Relaxed structures: R-3m RbLuO2(10-11) on I-42d AgAlSe2(110)

2 cells of RbLuO2(10-11) on 1 of AgAlSe2(110), with [1-210] along [1-11]; the film is strained by +2.5% and +2.2% in the plane and −1.3% along its normal. The learned potential PET-MAD placed the film on the substrate, for up to three pairs of terminations. DFT then relaxed up to 6 Å on each side of the interface, with the rest of the substrate held and the rest of the film rigid, and the same atoms of each slab alone.

The strained slab of R-3m RbLuO2(10-11) alone (14 Lu, 28 O and 14 Rb atoms), relaxed in r2SCAN+rVV10:
56
Lattice="6.8866 0 0 -1.7005 6.6733 0 0 0 35.84" pbc="T T F"
Rb 0.934 4.356 7.105
O 2.588 2.987 8.643
O -0.73 3.01 8.663
Lu 4.376 2.041 9.478
Lu 0.926 1.936 9.557
O 2.671 0.646 10.177
O 6.069 0.67 10.193
Rb 2.682 5.12 10.525
Rb -0.793 5.095 10.556
O 0.932 2.693 11.494
O 4.368 2.72 11.457
Lu 2.659 1.423 12.257
Lu 6.085 1.426 12.259
O 0.927 0.204 13.008
O 4.371 0.207 13.014
Rb 0.938 4.538 13.65
Rb 4.381 4.538 13.65
O 2.651 2.276 14.296
O 6.095 2.276 14.296
Lu 0.928 0.98 15.071
Lu 4.371 0.98 15.071
O 0.947 6.355 15.848
O 4.39 6.355 15.848
Rb -0.785 4.093 16.495
Rb 2.658 4.093 16.495
O 0.928 1.831 17.14
O 4.372 1.831 17.14
Lu 2.648 0.535 17.916
Lu 6.091 0.535 17.916
O -0.776 5.91 18.693
O 2.667 5.91 18.693
Rb 0.935 3.648 19.34
Rb 4.379 3.648 19.34
O 2.649 1.386 19.985
O 6.092 1.386 19.985
Lu 0.925 0.09 20.761
Lu 4.368 0.09 20.761
O 0.944 5.465 21.538
O 4.388 5.465 21.538
Rb -0.788 3.203 22.184
Rb 2.655 3.203 22.184
O 0.925 0.895 22.834
O 4.367 0.893 22.829
Lu 0.954 6.326 23.602
Lu 4.381 6.329 23.607
O -0.781 5.041 24.364
O 2.67 5.017 24.403
Rb 0.937 2.653 25.333
Rb 4.362 2.638 25.373
O 2.666 0.425 25.668
O 6.07 0.444 25.677
Lu -0.776 5.794 26.331
Lu 2.662 5.7 26.41
O 0.884 4.727 27.221
O 4.444 4.764 27.251
Rb -0.776 3.481 28.932
